Relaxed surfaces of NaO2H4Cl (P21/c)

Miller indices refer to the conventional cell with roughly a = 6.3 Å, b = 10.1 Å, c = 6.5 Å, beta = 114.4°. A slab's termination, or an adsorbate's site, needn't be the most stable one. Unless it was free, the lattice is the bulk crystal's, which may come from another functional.

A (110) slab (12 Cl, 48 H, 12 Na and 24 O atoms), relaxed in r2SCAN+rVV10:
96
Lattice="6.4225 0 0 2.6785 11.5196 0 0 0 31.4149" pbc="T T F"
H 1.303 4.709 7.336
H 4.183 6.425 7.95
O 1.213 4.683 8.291
H 1.801 3.958 8.594
O 4.4 6.119 8.836
H 2.252 8.794 9.187
O 6.554 2.078 9.325
H 4.761 6.938 9.268
Na 5.532 4.108 9.414
H 1.062 2.11 9.593
O 8.225 8.083 9.656
H 7.282 8.361 9.708
H 6.194 1.299 9.787
Cl 5.214 8.81 9.968
Cl 3.111 3.108 10.124
Na 2.327 5.849 10.102
H 2.58 1.233 11.323
Cl 8.464 11.252 11.256
Cl 6.499 5.344 11.609
H 1.358 0.37 11.745
Na 3.015 8.737 11.675
H 4.476 6.189 11.895
O 2.28 0.589 11.986
O 3.542 6.459 11.952
Na 6.184 10.108 12.239
H 4.493 2.794 12.295
H 7.046 7.342 12.39
H 5.179 1.431 12.462
O 7.393 8.153 12.806
H 1.381 3.719 12.855
H 3.261 6.288 12.872
O 4.833 2.193 12.973
O 4.244 9.39 13.504
O 1.673 3.418 13.73
H 5.843 5.314 13.735
H 7.658 7.861 13.692
H 3.89 10.161 13.988
Na 2.838 1.419 14.111
H 2.009 4.232 14.153
H 4.601 8.824 14.209
O 6.749 10.965 14.397
O 5.553 5.126 14.644
H 7.67 11.182 14.632
H 4.636 5.455 14.71
Na 6.054 2.848 14.894
Cl 2.605 6.211 14.931
H 6.485 10.249 15.001
Cl 0.573 0.284 15.279
Cl 5.849 8.434 16.136
H 2.616 9.989 16.414
Cl 3.818 2.507 16.484
Na 6.791 5.87 16.521
H 1.786 3.263 16.705
O 0.869 3.592 16.771
H 7.854 9.055 16.783
O 2.352 9.273 17.018
H 4.5 11.414 17.206
H 4.413 4.486 17.262
Na 3.584 7.299 17.304
H 5.211 10.076 17.427
H 5.187 0.857 17.723
H 7.002 3.404 17.68
O 4.75 5.3 17.685
O 4.857 10.847 17.911
O 1.59 6.525 18.442
H 3.161 2.43 18.543
O 5.452 0.565 18.609
H 5.042 4.999 18.56
H 5.799 1.376 19.025
H 7.667 7.287 18.953
H 1.93 5.924 19.12
Na 2.917 10.129 19.176
O 4.142 8.129 19.429
O 2.881 2.259 19.463
H 1.946 2.529 19.52
H 5.065 8.348 19.67
Na 6.086 11.501 19.74
Cl 6.346 3.374 19.806
H 3.843 7.484 20.092
Cl 7.059 8.986 20.159
Na 4.095 2.868 21.313
Cl 3.312 5.609 21.291
Cl 3.887 11.428 21.447
H 6.651 7.419 21.628
H 5.563 0.357 21.707
O 4.621 0.635 21.759
H 5.361 6.608 21.822
Na 7.313 4.61 22.001
H 1.662 1.78 22.147
O 6.291 6.64 22.09
H 6.849 11.443 22.228
O 2.022 2.599 22.579
H 4.622 4.76 22.821
O 5.209 4.035 23.124
H 2.24 2.293 23.465
H 5.119 4.009 24.079

A (001) slab (8 Cl, 32 H, 8 Na and 16 O atoms), relaxed in r2SCAN+rVV10:
64
Lattice="6.2809 0 0 0 10.0213 0 0 0 28.7053" pbc="T T F"
H 0.081 6.665 7.454
O 0.686 6.635 8.199
H 0.152 1.108 8.285
H 0.718 5.683 8.431
Cl 0.333 3.591 8.825
O 0.166 0.321 8.851
H 5.699 0.468 9.451
Na 1.195 8.277 9.659
Na 1.296 1.832 10.481
H 5.791 4.489 10.575
H 4.739 7.679 10.918
O 5.596 8.109 11.085
O 2.207 9.858 11.207
H 3.135 0.104 11.347
H 4.584 5.183 11.265
Cl 2.718 6.474 11.25
O 5.487 4.863 11.435
H 5.382 8.998 11.427
Cl 5.051 1.134 11.632
H 2.085 4.26 11.624
O 1.895 3.394 12.03
H 1.915 9.505 12.07
Na 0.307 6.606 12.627
H 2.552 3.321 12.745
Na 5.998 3.332 13.155
H 3.836 6.914 13.242
H 4.402 0.395 13.538
O 4.511 6.774 13.93
Cl 1.219 8.814 14.053
O 0.811 5.073 14.301
H 4.313 5.875 14.253
H 3.189 9.769 14.265
O 4.1 0.062 14.405
H 1.723 4.759 14.441
H 0.599 0.864 14.452
Cl 3.693 3.803 14.652
O 0.4 1.764 14.775
H 0.509 5.406 15.167
H 1.076 1.903 15.464
Na 5.194 8.343 15.551
H 2.359 8.332 15.96
Na 4.604 1.596 16.078
H 2.996 4.494 16.635
O 3.016 8.405 16.675
Cl 6.142 6.145 17.074
H 2.827 9.271 17.082
H 5.81 3.987 17.278
O 5.706 9.874 17.271
H 0.328 0.172 17.44
H 1.776 5.114 17.359
Cl 2.193 1.464 17.455
O 2.704 4.847 17.498
O 5.596 3.098 17.62
H 0.172 2.668 17.787
H 5.401 9.5 18.13
Na 3.616 6.843 18.224
Na 3.717 3.266 19.046
H 5.493 5.478 19.254
O 4.745 5.331 19.855
Cl 4.579 8.602 19.881
H 4.193 0.673 20.274
H 4.759 6.119 20.421
O 4.226 1.624 20.506
H 4.831 1.655 21.251

A (011) slab (12 Cl, 48 H, 12 Na and 24 O atoms), relaxed in r2SCAN+rVV10:
96
Lattice="6.2809 0 0 -2.739 11.5833 0 0 0 29.8159" pbc="T T F"
H 0.452 4.917 7.447
O 0.831 4.031 7.543
O -0.98 6.276 7.788
H 1.688 4.136 7.989
H 4.634 5.598 8.02
Na -1.629 8.512 8.059
Cl 4.729 0.088 8.247
H -0.037 10.987 8.294
Na -0.596 2.522 8.428
O -0.916 10.585 8.436
H -0.559 6.437 8.655
H 2.49 9.825 8.982
Cl 3.578 4.126 9.276
O 2.743 8.909 9.257
H -1.189 10.896 9.313
H 1.898 8.46 9.416
H 4.258 0.559 10.258
Cl -0.1 7.625 10.383
O 0.33 2.427 10.559
H 2.999 5.753 10.61
H 0.565 1.529 10.869
H 1.065 2.975 10.87
H 1.81 6.642 11.045
O 4.021 0.828 11.171
O 2.745 6.46 11.237
H 3.101 0.525 11.28
Na 3.755 8.618 11.409
Cl -1.568 11.162 11.617
Na 4.571 3.055 11.689
H -0.727 5.871 11.693
H 0.984 9.216 11.827
O -0.939 5.195 12.362
O 1.706 9.331 12.465
H -0.243 5.311 13.027
Na 2.378 11.501 13.043
Cl 2.247 3.351 13.175
H 1.509 8.663 13.151
H 0.281 2.462 13.507
Na 3.294 5.876 13.465
O 5.645 2.141 13.59
O 4.332 7.988 13.579
H -0.377 11.54 13.705
H -1.035 7.758 13.832
H 2.853 1.381 13.948
O 3.047 0.452 14.183
H 4.058 8.713 14.172
Cl 0.922 6.981 14.425
H 5.389 2.302 14.517
H 1.695 3.525 15.299
Cl 3.423 10.429 15.391
O 4.037 5.375 15.633
H 0.286 8.698 15.644
H 4.231 4.446 15.868
H -0.901 9.652 15.984
H 4.722 5.871 16.111
O 1.439 3.686 16.226
O 0.013 9.422 16.237
H 0.522 3.365 16.309
Na 1.051 11.534 16.351
Cl 4.837 2.475 16.641
H 2.836 8.747 16.665
H 1.046 0.516 16.789
Na 1.967 5.909 16.773
O 2.639 8.079 17.351
O 1.742 0.631 17.454
H 3.361 8.194 17.989
Na 2.513 2.772 18.127
H -1.209 11.539 18.123
Cl -0.368 6.248 18.199
Na 0.59 8.793 18.407
H 3.983 5.302 18.536
O 3.063 4.999 18.645
O 1.6 10.95 18.579
H 2.535 10.768 18.771
H -0.262 2.852 18.946
H 0.238 4.298 18.947
H 4.085 0.074 19.206
O 0.473 3.4 19.257
Cl -1.836 9.785 19.433
H 2.826 5.267 19.558
H 2.447 8.951 20.4
Cl 3.506 1.7 20.54
H -0.747 6.514 20.503
O 1.602 8.501 20.559
H 1.855 7.585 20.834
H -1.377 10.973 21.161
Na 1.399 3.305 21.388
O -1.02 6.826 21.38
H 4.382 6.424 21.522
Cl 2.354 5.739 21.569
H 2.449 0.229 21.796
H 5.396 1.691 21.827
Na -0.307 8.898 21.757
O -0.956 11.134 22.028
O -0.028 1.796 22.273
H 0.351 0.91 22.369

A (102) slab (20 Cl, 80 H, 20 Na and 40 O atoms), relaxed in r2SCAN+rVV10 with the first 108 atoms held:
160
Lattice="10.0213 0 0 0 16.3664 0 0 0 30.5318" pbc="T T F"
O 6.799 2.054 11.643
O 8.232 10.237 11.643
H 9.809 3.406 11.684
Na 3.315 0.323 11.755
Na 1.696 8.506 11.755
H 5.43 6.171 11.869
H 9.602 14.354 11.869
H 0.419 2.013 11.975
Na 8.325 7.86 12.088
Na 6.707 16.044 12.088
H 4.798 4.777 12.16
O 1.789 6.129 12.201
H 0.212 12.96 12.16
O 3.222 14.313 12.201
H 0.876 5.845 12.402
H 4.135 14.029 12.402
H 6.97 2.452 12.512
Cl 8.799 5.164 12.541
H 8.062 10.636 12.512
Cl 6.233 13.347 12.541
O 5.112 5.594 12.589
O 9.92 13.777 12.589
O 4.909 0.278 13.484
Cl 1.223 0.708 13.532
O 0.102 8.461 13.484
Cl 3.788 8.891 13.532
H 3.051 3.42 13.561
H 1.959 11.603 13.561
H 9.145 0.026 13.671
H 5.887 8.21 13.671
H 5.223 1.095 13.913
O 6.799 7.926 13.872
H 9.809 9.278 13.913
O 8.232 16.109 13.872
Na 3.315 6.195 13.985
Na 1.696 14.378 13.985
H 9.602 3.859 14.098
H 5.43 12.042 14.098
H 0.419 7.885 14.204
H 4.591 16.068 14.204
Na 6.707 5.549 14.318
Na 8.325 13.732 14.318
H 0.212 2.466 14.389
O 3.222 3.818 14.43
H 4.798 10.649 14.389
O 1.789 12.001 14.43
H 4.135 3.534 14.632
H 0.876 11.717 14.632
H 8.062 0.141 14.741
H 6.97 8.324 14.741
Cl 6.233 2.853 14.771
O 9.92 3.283 14.818
Cl 8.799 11.036 14.771
O 5.112 11.466 14.818
O 4.909 6.15 15.714
O 0.102 14.333 15.714
H 1.959 1.108 15.791
Cl 1.223 6.58 15.761
H 3.051 9.292 15.791
Cl 3.788 14.763 15.761
H 9.145 5.898 15.9
H 5.887 14.082 15.9
O 8.232 5.614 16.102
H 5.223 6.967 16.142
O 6.799 13.798 16.102
H 9.809 15.15 16.142
Na 1.696 3.883 16.214
Na 3.315 12.067 16.214
H 5.43 1.548 16.328
H 9.602 9.731 16.328
H 4.591 5.573 16.434
H 0.419 13.756 16.434
Na 8.325 3.238 16.547
Na 6.707 11.421 16.547
H 4.798 0.155 16.619
H 0.212 8.338 16.619
O 1.789 1.507 16.66
O 3.222 9.69 16.66
H 0.876 1.223 16.861
H 4.135 9.406 16.861
Cl 8.799 0.542 17
O 5.112 0.972 17.048
H 8.062 6.013 16.971
Cl 6.233 8.725 17
O 9.92 9.155 17.048
H 6.97 14.196 16.971
O 0.102 3.838 17.943
O 4.909 12.021 17.943
Cl 3.788 4.268 17.991
H 1.959 6.98 18.02
Cl 1.223 12.452 17.991
H 3.051 15.163 18.02
H 5.887 3.587 18.129
H 9.145 11.77 18.129
O 6.799 3.303 18.331
O 8.232 11.486 18.331
Na 3.315 1.572 18.443
H 9.809 4.655 18.372
Na 1.696 9.755 18.443
H 5.223 12.839 18.372
H 5.43 7.42 18.557
H 0.419 3.262 18.663
H 4.591 11.445 18.663
Na 6.707 0.926 18.777
H 4.798 6.027 18.848
Na 8.325 9.11 18.777
O 1.789 7.379 18.889
O 3.222 15.562 18.889
H 9.736 1.915 7.246
O 9.917 1.786 8.181
H 9.732 0.849 8.375
H 9.111 4.742 9.186
Cl 1.23 5.318 9.151
H 2.143 15.932 9.391
O 8.225 4.441 9.468
Na 1.698 2.737 9.594
H 9.757 8.493 9.614
H 5.976 15.518 9.626
H 0.233 7.039 9.849
Na 8.295 2.191 9.932
O 1.798 0.252 9.972
Cl 8.757 15.874 10.054
H 0.877 16.334 10.161
O 9.91 7.842 10.306
O 5.252 15.467 10.264
H 8.17 4.792 10.37
H 5.341 14.571 10.639
O 0.11 2.593 11.255
Cl 3.84 2.969 11.289
H 1.926 5.734 11.318
H 9.109 10.599 11.422
Cl 1.335 11.26 11.352
H 5.878 2.34 11.46
H 2.839 13.557 11.727
H 7.849 12.242 18.805
H 0.868 7.092 19.072
H 4.099 15.2 19.11
H 6.937 3.698 19.214
Cl 8.85 6.463 19.243
Cl 6.346 14.539 19.18
O 5.121 6.839 19.276
H 0.33 11.227 19.893
O 4.9 1.59 20.226
H 3.159 4.641 20.161
O 0.241 10.332 20.268
H 5.888 9.465 20.371
Cl 3.746 9.925 20.478
Na 3.285 7.242 20.599
O 6.809 9.181 20.56
H 5.243 2.393 20.683
H 4.747 0.94 20.918
Na 6.709 6.696 20.937
H 0.965 10.281 20.905
O 3.214 4.991 21.064
H 7.154 9.867 21.141
H 4.101 4.691 21.346
Cl 6.24 4.115 21.381
H 4.721 8.583 22.157
O 4.906 7.647 22.351
H 4.725 7.518 23.285

A (100) slab (12 Cl, 48 H, 12 Na and 24 O atoms), relaxed in r2SCAN+rVV10 with the first 40 atoms held:
96
Lattice="6.4225 0 0 0 10.0213 0 0 0 30.5684" pbc="T T F"
H 5.067 6.97 11.73
H 1.856 8.062 11.73
H 0.594 5.223 11.796
H 3.806 9.809 11.796
H 6.361 0.212 13.091
H 3.15 4.798 13.091
H 1.888 1.959 13.157
H 5.099 3.051 13.157
Cl 6.347 6.233 13.634
Cl 3.136 8.799 13.634
H 1.944 5.43 13.849
H 5.156 9.602 13.849
H 2.549 0.876 14.007
H 5.76 4.135 14.007
O 2.859 5.112 13.967
O 6.07 9.92 13.967
O 2.205 1.789 14.059
O 5.416 3.222 14.059
Na 4.092 6.707 15.18
Na 0.881 8.325 15.18
Na 0.185 1.696 15.388
Na 3.396 3.315 15.388
O 2.072 6.799 16.509
O 5.283 8.232 16.509
O 1.418 0.102 16.601
O 4.629 4.909 16.601
H 1.728 5.887 16.561
H 4.939 9.145 16.561
H 2.332 0.419 16.72
H 5.543 4.591 16.72
Cl 4.352 1.223 16.934
Cl 1.141 3.788 16.934
H 2.389 6.97 17.411
H 5.6 8.062 17.411
H 4.338 5.223 17.477
H 1.127 9.809 17.477
H 3.682 0.212 18.772
H 5.632 1.959 18.838
H 2.421 3.051 18.838
H 0.471 4.798 18.772
H 5.926 5.45 7.355
H 2.715 9.582 7.355
H 4.69 2.116 7.494
H 1.478 2.895 7.494
Cl 2.538 6.122 7.985
Cl 5.75 8.91 7.985
H 4.56 5.459 8.077
H 1.348 9.573 8.077
O 5.491 5.153 8.162
O 2.28 9.879 8.162
H 5.221 0.883 8.265
H 2.01 4.128 8.265
O 4.899 1.81 8.381
O 1.687 3.201 8.381
Na 0.316 6.779 9.504
Na 3.528 8.253 9.504
Na 2.866 1.632 9.682
Na 6.077 3.378 9.682
O 4.736 6.787 10.837
O 1.524 8.245 10.837
O 4.085 0.068 10.905
O 0.873 4.943 10.905
H 4.398 5.872 10.9
H 1.186 9.16 10.9
H 5.005 0.376 10.996
H 1.794 4.635 10.996
Cl 0.605 1.24 11.233
Cl 3.816 3.771 11.233
Cl 3.672 6.25 19.335
Cl 0.461 8.782 19.335
H 5.694 5.386 19.573
H 2.483 9.645 19.573
H 6.302 0.862 19.669
O 5.964 1.776 19.731
O 2.752 3.235 19.731
H 3.09 4.149 19.669
O 0.192 5.078 19.663
O 3.403 9.953 19.663
Na 1.411 6.643 20.886
Na 4.622 8.389 20.886
Na 3.96 1.768 21.065
Na 0.749 3.243 21.065
O 5.801 6.821 22.187
O 2.589 8.211 22.187
H 5.478 5.893 22.303
H 2.267 9.139 22.303
O 5.208 0.142 22.406
O 1.997 4.868 22.406
H 6.14 0.448 22.492
H 2.928 4.562 22.492
Cl 1.738 1.111 22.583
Cl 4.95 3.899 22.583
H 6.01 7.126 23.074
H 2.798 7.905 23.074
H 4.773 0.439 23.213
H 1.562 4.572 23.213
